Relaxed structures: In0.4375Ga0.5625As/AlP0.6875Sb0.3125 on GaAs(001)

Each layer is strained to the substrate's lattice, and an alloy is one quasirandom cell.

A superlattice of the two layers (Al24As24Ga14In10P18Sb6), relaxed in r2SCAN:
96
Lattice="7.9917 0 0 0 7.9917 0 0 0 35.157" pbc="T T T"
Ga 3.982 4.019 0.733
Ga 4.009 7.959 0.712
In 7.966 7.969 0.717
In 0.011 4.004 0.798
As 2.087 7.9 2.226
As 5.872 3.995 2.289
As 2.118 4.076 2.272
As 5.894 7.991 2.299
Ga 5.926 2.01 3.736
Ga 2.053 5.992 3.745
Ga 5.94 5.982 3.722
In 2.048 1.986 3.787
As 7.984 5.922 5.094
As 7.868 2.084 5.211
As 4.006 5.999 5.234
As 4.109 1.986 5.359
Ga 4.024 4.03 6.705
Ga 7.944 4.041 6.677
Ga 4.042 7.95 6.722
In 7.952 7.962 6.718
As 1.996 4.001 8.063
As 2.11 0.005 8.17
As 5.974 4.101 8.187
As 5.886 7.892 8.292
In 2.079 2.032 9.78
In 5.935 2.024 9.781
In 2.063 5.969 9.776
Ga 5.933 5.974 9.772
As 7.885 5.996 11.188
As 0.009 1.991 11.313
As 4.11 5.977 11.421
As 4.013 2.01 11.552
Ga 4.056 4.033 12.928
In 7.928 4.035 12.873
In 7.956 7.948 12.895
Ga 4.04 7.951 12.925
As 2.076 4.115 14.318
As 2.087 7.875 14.388
As 5.914 3.999 14.524
As 5.913 7.99 14.522
In 2.027 2.038 15.847
Ga 2.033 5.95 15.89
Ga 5.955 2 15.959
Ga 5.964 5.993 15.959
As 0.031 5.96 17.331
As 7.935 2.039 17.411
As 3.967 5.956 17.395
As 4.044 2.037 17.476
Al 0.118 7.978 18.726
Al 3.868 7.975 18.765
Al 4.001 4.017 18.919
Al 7.984 4.02 18.882
P 1.991 4.009 20.238
P 1.987 7.987 20.187
Sb 5.997 7.964 20.248
P 5.997 4.023 20.276
Al 1.992 1.98 21.547
Al 2.003 6.019 21.579
Al 5.993 2.126 21.707
Al 5.985 5.865 21.771
P 0.048 1.994 22.949
P 3.942 1.995 22.957
P 0.056 6.003 22.981
P 3.937 6.001 23.034
Al 0.145 3.99 24.245
Al 0.017 0.012 24.332
Al 3.835 3.962 24.299
Al 3.979 0.042 24.38
P 1.969 0.034 25.726
P 6.027 0.057 25.709
P 1.961 3.955 25.725
Sb 6.014 3.971 25.755
Al 1.979 5.973 26.984
Al 1.872 2.011 27.132
Al 6.002 6.176 27.15
Al 6.161 1.85 27.298
P 0.078 1.999 28.733
Sb 3.96 1.994 28.698
Sb 0.055 5.99 28.737
Sb 3.935 5.978 28.704
Al 0.191 0.142 30.212
Al 0.014 3.855 30.29
Al 3.783 7.989 30.317
Al 4.002 3.974 30.389
Sb 5.999 0.02 31.665
P 6.009 3.946 31.692
P 1.998 3.961 31.703
P 1.969 0.025 31.791
Al 2.028 2.02 33.122
Al 5.994 5.849 33.118
Al 1.998 5.962 33.063
Al 5.959 2.114 33.204
P 0.016 2.028 34.396
P 0.006 5.948 34.356
P 3.995 5.961 34.465
P 3.975 2.019 34.555
